Relaxed point defects in LuNbO4 (C2/c)

Each is one defect in a periodic cell, named by the atoms that it adds and removes. Nearby atoms may have rearranged, and its site needn't be the most stable one. Unless it was free, the lattice is the bulk crystal's, which may come from another functional.

Cr in place of one Lu atom (CrLu9Nb10O40, charge -1, atomic moments summing to 3.6 μB), loosely relaxed in r2SCAN:
60
Lattice="7.122 5.4167 3.7573 7.122 -5.4167 3.7573 3.2912 5.4167 -7.4855" pbc="T T T"
O 4.248 4.974 -6.386
O 5.753 3.032 -4.908
O 6.172 5.731 -4.781
Lu 7.77 4.01 -4.672
Nb 4.284 4.195 -4.666
O 2.781 3.103 -4.362
O 7.629 2.226 -3.112
O 11.037 7.714 -3.096
O 11.448 5.055 -2.937
Nb 6.101 1.168 -2.836
Cr 9.566 1.781 -2.791
Nb 9.564 6.594 -2.795
O 7.683 5.057 -2.653
O 11.501 2.225 -2.47
O 4.625 2.305 -2.486
O 8.091 7.714 -2.49
O 9.327 3.138 -1.231
O 6.219 0.355 -1.073
O 9.748 5.767 -1.055
Lu 7.876 -1.373 -0.951
O 9.495 0.357 -0.858
Lu 4.358 4.02 -0.932
Lu 11.363 4.012 -0.916
Nb 7.85 4.25 -0.891
Nb 14.85 4.196 -0.925
O 2.497 0.355 -0.789
O 12.959 5.732 -0.808
O 6.003 5.758 -0.756
O 13.38 3.033 -0.681
O 6.387 3.106 -0.6
O 4.091 2.303 0.624
O 11.134 2.316 0.632
O 4.556 -0.344 0.814
O 11.558 -0.329 0.82
O 14.88 4.974 0.796
O 8.056 5.102 0.849
Nb 9.658 1.174 0.875
Lu 6.154 1.405 0.933
O 7.783 -0.315 1.047
Nb 2.615 1.167 0.975
Lu 13.167 1.384 0.977
Lu 9.684 6.823 0.963
O 11.283 5.075 1.083
O 8.212 2.328 1.247
O 9.45 -2.311 2.496
O 5.936 3.095 2.502
O 12.943 3.118 2.492
O 9.833 0.34 2.651
Nb 7.988 -1.167 2.787
Lu 7.963 4.042 2.847
Nb 11.48 4.244 2.827
O 6.095 0.344 2.951
O 6.516 -2.286 3.132
O 10.019 3.118 3.162
O 14.747 2.328 4.408
Lu 9.794 1.383 4.676
O 11.4 -0.332 4.831
Nb 13.303 1.173 4.777
O 11.827 2.314 5.026
O 13.462 0.347 6.506

Cr in place of one Lu atom (CrLu9Nb10O40, charge -3, atomic moments summing to 3.5 μB), loosely relaxed in r2SCAN:
60
Lattice="7.122 5.4167 3.7573 7.122 -5.4167 3.7573 3.2912 5.4167 -7.4855" pbc="T T T"
O 4.233 5.013 -6.397
O 5.763 3.051 -4.932
O 6.152 5.732 -4.763
Lu 7.782 4.021 -4.651
Nb 4.275 4.195 -4.687
O 2.768 3.102 -4.364
O 7.597 2.276 -3.108
O 11.11 7.737 -3.139
O 11.474 5.067 -2.93
Nb 6.098 1.171 -2.842
Cr 9.565 1.706 -2.786
Nb 9.565 6.56 -2.796
O 7.654 5.068 -2.659
O 4.593 2.312 -2.476
O 11.535 2.27 -2.465
O 8.021 7.735 -2.445
O 9.336 3.121 -1.246
O 6.195 0.348 -1.057
Lu 7.864 -1.401 -0.973
O 9.717 5.748 -0.993
O 9.505 0.351 -0.89
Lu 4.355 3.998 -0.933
Lu 11.35 4.024 -0.937
Nb 14.858 4.194 -0.905
Nb 7.874 4.257 -0.903
O 2.52 0.345 -0.806
O 12.983 5.731 -0.828
O 5.982 5.766 -0.757
O 13.373 3.053 -0.658
O 6.396 3.114 -0.586
O 4.121 2.308 0.616
O 11.129 2.306 0.614
O 4.552 -0.346 0.827
O 11.53 -0.341 0.812
O 14.902 5.016 0.804
Nb 9.669 1.147 0.866
Lu 6.163 1.403 0.931
O 8.009 5.093 0.871
O 7.828 -0.323 1.021
Nb 2.617 1.167 0.978
Lu 13.186 1.399 0.984
Lu 9.675 6.823 0.964
O 11.286 5.075 1.067
O 8.235 2.32 1.24
O 9.439 -2.305 2.484
O 5.945 3.094 2.508
O 12.914 3.121 2.505
O 9.853 0.345 2.652
Nb 7.962 -1.159 2.798
Nb 11.481 4.283 2.826
O 6.123 0.326 2.886
Lu 7.978 4.012 2.865
O 10.05 3.118 3.147
O 6.506 -2.303 3.155
O 14.725 2.323 4.417
Lu 9.774 1.396 4.671
O 11.428 -0.349 4.839
Nb 13.294 1.147 4.785
O 11.832 2.302 5.043
O 13.455 0.338 6.532

Cr in place of one Lu atom (CrLu9Nb10O40, charge +2, atomic moments summing to 0.9 μB), loosely relaxed in r2SCAN:
60
Lattice="7.122 5.4167 3.7573 7.122 -5.4167 3.7573 3.2912 5.4167 -7.4855" pbc="T T T"
O 4.274 4.915 -6.284
O 5.86 2.91 -4.786
O 6.185 5.675 -4.771
Lu 7.81 4.013 -4.668
Nb 4.366 4.055 -4.627
O 2.709 3.213 -4.333
O 7.761 2.127 -3.073
O 11.477 5.015 -2.959
O 11.047 7.7 -2.993
Nb 6.068 1.132 -2.857
Nb 9.549 6.585 -2.809
O 7.66 5.065 -2.674
Cr 9.49 1.883 -2.509
O 4.626 2.336 -2.515
O 8.061 7.683 -2.514
O 11.361 2.146 -2.428
O 9.324 3.276 -1.458
O 9.357 0.771 -1.241
O 6.215 0.364 -1.084
Lu 7.754 -1.459 -0.974
O 9.693 5.783 -1.047
Lu 4.352 4.011 -0.924
Lu 11.378 4.055 -0.905
Nb 14.833 4.125 -0.93
Nb 7.73 4.41 -0.853
O 13.334 2.955 -0.771
O 12.956 5.688 -0.819
O 2.481 0.374 -0.739
O 6.08 5.746 -0.746
O 6.426 3.109 -0.631
O 11.036 2.303 0.531
O 4.085 2.302 0.624
O 4.556 -0.323 0.827
O 11.445 -0.311 0.774
O 14.777 4.889 0.783
Lu 6.149 1.409 0.922
Lu 13.117 1.38 0.941
O 8.032 5.143 0.905
O 7.952 -0.282 0.973
Nb 2.613 1.164 1.025
Nb 9.616 1.169 0.97
Lu 9.654 6.865 0.991
O 11.3 5.132 1.087
O 8.238 2.383 1.202
O 5.954 3.059 2.531
O 12.855 3.095 2.457
O 9.436 -2.286 2.551
O 9.861 0.39 2.692
Nb 7.959 -1.177 2.788
Nb 11.439 4.274 2.843
O 6.179 0.292 2.914
Lu 7.942 4.057 2.929
O 10.001 3.123 3.17
O 6.526 -2.343 3.301
O 14.684 2.376 4.507
Lu 9.823 1.383 4.714
O 11.476 -0.326 4.847
Nb 13.286 1.15 4.889
O 11.849 2.326 5.061
O 13.461 0.363 6.629

Cr in place of one Lu atom (CrLu23Nb24O96, charge +1, atomic moments summing to 1.8 μB), loosely relaxed in r2SCAN:
144
Lattice="0.3238 -5.4167 11.237 -7.0141 10.8335 -0.0117 -7.0141 -10.8335 -0.0117" pbc="T T T"
O -6.39 -3.124 0.591
O -9.952 2.26 0.609
O -2.672 2.162 0.672
O -6.378 7.707 0.651
O -5.961 -5.796 0.788
O -2.689 -0.474 0.758
O -9.488 -0.358 0.784
O -5.95 5.044 0.768
Nb -7.851 -4.245 0.917
Lu -11.348 -4.055 0.893
Lu -4.357 -4.056 0.911
Nb -11.421 1.137 0.94
Nb -4.315 1.127 0.894
Lu -7.856 1.365 0.922
Nb -7.856 6.58 0.913
O -9.767 -5.78 1.049
O -13.096 -0.467 1.101
O -6.212 -0.353 1.055
O -9.756 5.044 1.064
Cr -7.9 -9.052 1.171
O -9.307 -3.114 1.229
O -2.321 -3.142 1.229
O -6.048 -8.678 1.304
O -5.77 2.269 1.251
O -8.091 -7.652 2.39
O -8.095 3.092 2.444
O -11.52 -2.441 2.543
O -4.594 -2.345 2.479
O -8.046 -10.193 2.609
O -7.649 5.755 2.648
O -7.687 -5.075 2.664
Lu -2.572 -1.405 2.739
O -11.145 0.293 2.664
O -4.193 0.331 2.658
Lu -6.048 -6.775 2.82
Nb -9.622 -6.533 2.825
Lu -9.517 -1.41 2.805
Nb -12.984 -1.302 2.776
Nb -6.036 -1.187 2.804
Lu -6.063 4.01 2.793
Nb -9.579 4.189 2.789
O -11.383 -5.119 2.944
O -4.436 -5.098 2.946
O -7.918 0.321 2.944
O -4.052 -7.786 3.033
O -7.494 -2.328 3.126
O -0.545 -2.25 3.115
O -3.993 3.086 3.095
O -6.325 -8.513 4.312
O -6.289 2.309 4.33
O -9.77 -3.091 4.405
O -2.783 -3.093 4.358
O -5.963 -11.14 4.464
O -2.358 -5.768 4.515
O -5.835 -0.35 4.538
Nb -7.79 -9.634 4.614
O -9.373 -5.729 4.554
Nb -11.261 -4.197 4.67
Nb -4.236 -4.231 4.673
Lu -7.734 -4.019 4.693
O -2.513 -0.292 4.717
Nb -7.757 1.189 4.675
Lu -11.279 1.377 4.658
Lu -4.254 1.398 4.658
Lu -7.76 6.813 4.68
O -6.145 -5.752 4.824
O -9.639 -0.342 4.827
O -6.13 5.096 4.8
O -9.205 -8.468 4.937
O -12.735 -3.061 4.942
O -9.232 2.324 4.932
O -5.698 -3.105 5.016
O -4.485 -7.73 6.187
O -0.974 -2.289 6.211
O -4.492 3.131 6.206
O -7.971 -2.322 6.262
O -7.579 -10.445 6.358
O -4.029 -5.074 6.401
O -11.1 -5.043 6.398
O -7.543 0.338 6.397
Lu -5.966 -12.215 6.54
Lu -2.427 -6.805 6.538
Lu -5.928 -1.395 6.549
Nb -2.426 -1.154 6.508
Nb -5.964 4.256 6.548
Lu -9.47 -6.789 6.564
Nb -5.952 -6.614 6.553
Nb -9.456 -1.211 6.55
O -7.836 -5.066 6.71
O -11.369 0.342 6.677
O -4.275 0.334 6.653
O -7.805 5.762 6.709
O -7.404 3.089 6.833
O -7.432 -7.719 6.851
O -10.946 -2.311 6.87
O -3.868 -2.3 6.87
O -9.696 -8.528 8.072
O -6.149 -3.087 8.148
O -9.677 2.304 8.059
O -13.231 -3.088 8.16
O -5.745 -5.754 8.266
O -2.211 -0.364 8.26
O -9.26 -0.349 8.268
O -5.773 5.074 8.308
Nb -4.141 -9.636 8.416
Lu -7.656 -9.443 8.401
Nb -7.635 -4.209 8.428
Lu -11.175 -4.025 8.433
Lu -4.107 -4.033 8.412
Nb -4.14 1.173 8.415
Lu -7.638 1.375 8.416
Nb -0.622 -4.288 8.532
O -6.062 -11.194 8.554
O -9.565 -5.759 8.564
O -2.488 -5.759 8.564
O -5.979 -0.362 8.566
O -5.623 -8.518 8.679
O -9.123 -3.101 8.739
O -5.598 2.298 8.729
O -2.068 -3.118 8.788
O -7.888 -7.748 9.958
O -11.413 -2.363 10.04
O -7.863 3.059 9.976
O -3.986 -10.544 10.127
O -7.463 -5.094 10.139
O -4.314 -2.377 10.083
O -3.913 0.308 10.13
Nb -5.852 -12.039 10.281
Lu -5.844 -6.828 10.269
Nb -2.348 -6.671 10.277
Nb -9.354 -6.621 10.286
O -0.454 -5.086 10.286
Lu -9.349 -1.418 10.289
Lu -2.296 -1.413 10.282
Nb -5.808 -1.243 10.289
Lu -5.861 4.024 10.326
O -7.72 -10.523 10.425
O -11.234 -5.092 10.442
O -4.252 -5.1 10.398
O -7.723 0.303 10.425
O -3.819 -7.833 10.509
O -10.812 -7.757 10.601
O -7.298 -2.342 10.622
O -7.298 -13.175 10.779

Cr in place of one Lu atom (CrLu23Nb24O96, charge -2, atomic moments summing to 4.5 μB), loosely relaxed in r2SCAN:
144
Lattice="0.3238 -5.4167 11.237 -7.0141 10.8335 -0.0117 -7.0141 -10.8335 -0.0117" pbc="T T T"
O -6.404 -3.107 0.596
O -9.903 2.295 0.594
O -2.839 2.282 0.613
O -6.389 7.72 0.611
O -5.991 -5.754 0.796
O -9.454 -0.364 0.781
O -2.626 -0.41 0.788
O -5.962 5.071 0.786
Cr -7.861 -9.117 0.924
Nb -7.861 -4.247 0.918
Lu -11.358 -4.031 0.924
Lu -4.367 -4.029 0.928
Nb -11.407 1.161 0.935
Nb -4.316 1.166 0.911
Lu -7.861 1.392 0.924
Nb -7.862 6.606 0.931
O -9.735 -5.754 1.049
O -13.101 -0.412 1.068
O -6.265 -0.36 1.058
O -9.761 5.071 1.068
O -9.318 -3.107 1.248
O -5.869 -8.555 1.251
O -2.322 -3.113 1.255
O -5.822 2.299 1.254
O -8.081 -7.716 2.465
O -11.584 -2.361 2.515
O -4.595 -2.326 2.486
O -8.097 3.097 2.478
O -7.674 -5.068 2.664
O -11.147 0.325 2.685
O -4.211 0.333 2.688
O -7.667 5.75 2.654
Lu -6.065 -6.825 2.787
Nb -9.563 -6.609 2.799
Lu -9.555 -1.393 2.799
Lu -2.537 -1.367 2.783
Nb -13.049 -1.202 2.788
Nb -6.041 -1.169 2.798
Lu -6.045 3.999 2.788
Nb -9.567 4.214 2.792
O -7.923 -10.489 2.871
O -11.445 -5.088 2.932
O -4.438 -5.085 2.946
O -7.93 0.344 2.946
O -4.02 -7.748 3.108
O -7.507 -2.303 3.133
O -0.505 -2.324 3.121
O -4.029 3.094 3.144
O -6.282 -8.513 4.352
O -9.787 -3.09 4.372
O -2.777 -3.102 4.354
O -6.297 2.315 4.364
O -5.864 -11.167 4.536
O -2.356 -5.763 4.533
O -9.39 -5.736 4.543
Nb -7.754 -9.663 4.602
O -5.875 -0.342 4.553
Nb -11.251 -4.23 4.659
Nb -4.241 -4.226 4.67
Lu -7.752 -4.022 4.667
Nb -7.754 1.181 4.686
Lu -11.265 1.383 4.669
Lu -4.246 1.396 4.665
Lu -7.749 6.802 4.68
O -6.139 -5.758 4.809
O -9.619 -0.341 4.823
O -2.635 -0.336 4.803
O -6.14 5.07 4.811
O -9.214 -8.516 4.961
O -12.728 -3.112 4.994
O -5.709 -3.108 5.009
O -9.22 2.317 4.985
O -4.473 -7.729 6.225
O -7.979 -2.317 6.237
O -0.976 -2.311 6.221
O -4.487 3.109 6.235
O -7.584 -10.495 6.371
O -11.089 -5.073 6.399
O -4.046 -5.078 6.4
O -7.56 0.341 6.424
Lu -5.955 -12.22 6.549
Lu -9.457 -6.805 6.524
Nb -5.95 -6.615 6.534
Nb -2.431 -1.175 6.542
Lu -2.429 -6.804 6.556
Lu -5.942 -1.39 6.554
Nb -9.451 -1.194 6.555
Nb -5.953 4.24 6.553
O -7.832 -5.075 6.675
O -11.328 0.34 6.679
O -4.33 0.343 6.694
O -7.823 5.754 6.703
O -7.422 -7.727 6.859
O -10.925 -2.313 6.858
O -3.898 -2.306 6.866
O -7.41 3.095 6.867
O -9.692 -8.52 8.084
O -13.208 -3.099 8.11
O -6.17 -3.101 8.105
O -9.686 2.305 8.081
O -5.761 -5.757 8.259
O -9.263 -0.346 8.286
O -2.244 -0.34 8.28
O -5.764 5.076 8.295
Nb -4.148 -9.648 8.429
Lu -7.649 -9.447 8.392
Nb -7.644 -4.228 8.407
Lu -11.162 -4.024 8.423
Lu -4.129 -4.03 8.416
Nb -4.142 1.191 8.426
Lu -7.649 1.392 8.436
O -6.017 -11.154 8.534
O -9.522 -5.757 8.537
Nb -0.634 -4.252 8.49
O -2.518 -5.752 8.561
O -6.024 -0.345 8.574
O -5.613 -8.509 8.711
O -9.108 -3.098 8.719
O -2.099 -3.1 8.749
O -5.608 2.315 8.746
O -11.374 -2.323 9.941
O -7.889 -7.728 9.952
O -4.363 -2.332 9.993
O -7.882 3.097 9.985
O -7.455 -5.074 10.135
O -3.959 -10.505 10.155
O -0.466 -5.07 10.227
O -3.943 0.331 10.151
Nb -5.837 -12.022 10.28
Lu -5.842 -6.81 10.281
Nb -9.357 -6.598 10.283
Nb -2.353 -6.612 10.304
Lu -9.357 -1.421 10.304
Lu -2.318 -1.408 10.304
Nb -5.83 -1.204 10.301
Lu -5.851 4.051 10.318
O -7.726 -10.486 10.411
O -11.199 -5.086 10.398
O -4.243 -5.09 10.398
O -7.734 0.332 10.443
O -7.316 -13.131 10.628
O -3.812 -7.779 10.57
O -10.81 -7.745 10.601
O -7.303 -2.322 10.603

Cr in place of one Lu atom (CrLu23Nb24O96, atomic moments summing to 2.7 μB), relaxed in r2SCAN:
144
Lattice="0.3238 -5.4167 11.237 -7.0141 10.8335 -0.0117 -7.0141 -10.8335 -0.0117" pbc="T T T"
O -6.395 -3.124 0.594
O -2.775 2.206 0.61
O -9.934 2.279 0.612
O -6.384 7.717 0.639
O -5.956 -5.781 0.791
O -9.474 -0.368 0.785
O -2.661 -0.44 0.787
O -5.96 5.059 0.782
Nb -7.857 -4.246 0.926
Lu -11.356 -4.041 0.921
Lu -4.358 -4.042 0.934
Nb -11.402 1.137 0.942
Nb -4.314 1.143 0.916
Lu -7.861 1.372 0.928
Nb -7.858 6.594 0.928
Cr -7.857 -9.054 0.951
O -9.763 -5.783 1.068
O -13.052 -0.445 1.075
O -6.253 -0.368 1.065
O -9.754 5.061 1.07
O -2.316 -3.116 1.23
O -5.787 2.283 1.233
O -5.922 -8.633 1.284
O -9.319 -3.124 1.259
O -8.085 -7.725 2.36
O -4.589 -2.338 2.486
O -8.091 3.1 2.455
O -11.57 -2.4 2.568
O -7.955 -10.388 2.741
O -7.666 -5.095 2.66
O -11.13 0.315 2.684
O -4.209 0.326 2.675
O -7.661 5.756 2.658
Lu -6.044 -6.812 2.809
Nb -9.576 -6.602 2.808
Lu -9.539 -1.402 2.812
Lu -2.537 -1.378 2.774
Nb -13.03 -1.233 2.787
Nb -6.035 -1.186 2.807
Lu -6.056 4.006 2.796
Nb -9.561 4.212 2.8
O -11.42 -5.118 2.946
O -4.427 -5.09 2.954
O -7.936 0.332 2.952
O -4.022 -7.752 3.098
O -7.499 -2.323 3.133
O -0.522 -2.292 3.132
O -4.003 3.077 3.086
O -6.307 -8.503 4.34
O -6.286 2.309 4.337
O -9.771 -3.107 4.393
O -2.777 -3.093 4.363
O -5.916 -11.143 4.513
O -9.36 -5.759 4.528
O -2.343 -5.76 4.537
Nb -7.765 -9.665 4.557
O -5.863 -0.343 4.55
Nb -11.267 -4.206 4.657
Nb -4.233 -4.224 4.68
Lu -7.734 -4.024 4.68
Nb -7.748 1.184 4.683
Lu -11.268 1.394 4.673
Lu -4.243 1.396 4.672
Lu -7.757 6.81 4.695
O -6.131 -5.756 4.82
O -9.636 -0.341 4.841
O -2.587 -0.313 4.763
O -6.148 5.083 4.809
O -9.197 -8.49 4.914
O -12.736 -3.084 4.991
O -5.697 -3.101 5.02
O -9.213 2.325 4.969
O -4.465 -7.717 6.216
O -0.977 -2.299 6.223
O -4.49 3.131 6.212
O -7.973 -2.318 6.262
O -7.605 -10.474 6.353
O -11.101 -5.055 6.392
O -4.023 -5.064 6.413
O -7.551 0.345 6.419
Lu -5.97 -12.208 6.546
Lu -9.454 -6.809 6.536
Nb -5.946 -6.612 6.549
Nb -2.42 -1.152 6.527
Lu -2.418 -6.79 6.56
Lu -5.927 -1.385 6.557
Nb -9.448 -1.198 6.565
Nb -5.955 4.263 6.557
O -7.833 -5.066 6.689
O -4.299 0.349 6.681
O -11.359 0.359 6.697
O -7.794 5.768 6.726
O -7.422 -7.715 6.871
O -10.941 -2.295 6.881
O -3.874 -2.293 6.884
O -7.396 3.102 6.852
O -9.696 -8.521 8.072
O -6.161 -3.088 8.136
O -9.669 2.327 8.085
O -13.224 -3.079 8.157
O -5.745 -5.75 8.267
O -2.227 -0.351 8.283
O -9.262 -0.33 8.286
O -5.787 5.093 8.323
Nb -4.13 -9.622 8.43
Lu -7.658 -9.447 8.387
Nb -7.641 -4.215 8.414
Lu -11.164 -4.024 8.422
Lu -4.11 -4.021 8.424
Nb -4.141 1.188 8.432
Lu -7.636 1.397 8.428
O -9.546 -5.759 8.539
Nb -0.616 -4.266 8.543
O -6.061 -11.185 8.56
O -2.458 -5.733 8.592
O -6.003 -0.337 8.575
O -5.622 -8.523 8.704
O -9.118 -3.096 8.735
O -5.599 2.319 8.741
O -2.064 -3.101 8.791
O -7.895 -7.742 9.959
O -11.402 -2.341 10.006
O -4.344 -2.329 10.006
O -7.856 3.114 9.979
O -3.984 -10.533 10.144
O -7.468 -5.083 10.135
O -3.928 0.33 10.154
Nb -5.828 -12.018 10.284
Lu -5.852 -6.821 10.28
Nb -9.356 -6.605 10.279
Nb -2.355 -6.645 10.312
O -0.423 -4.999 10.349
Lu -9.346 -1.412 10.302
Lu -2.323 -1.399 10.296
Nb -5.828 -1.214 10.296
Lu -5.841 4.041 10.33
O -7.728 -10.513 10.432
O -11.2 -5.087 10.417
O -4.254 -5.095 10.413
O -7.728 0.33 10.434
O -3.817 -7.81 10.53
O -10.805 -7.755 10.603
O -7.305 -2.324 10.622
O -7.302 -13.147 10.754
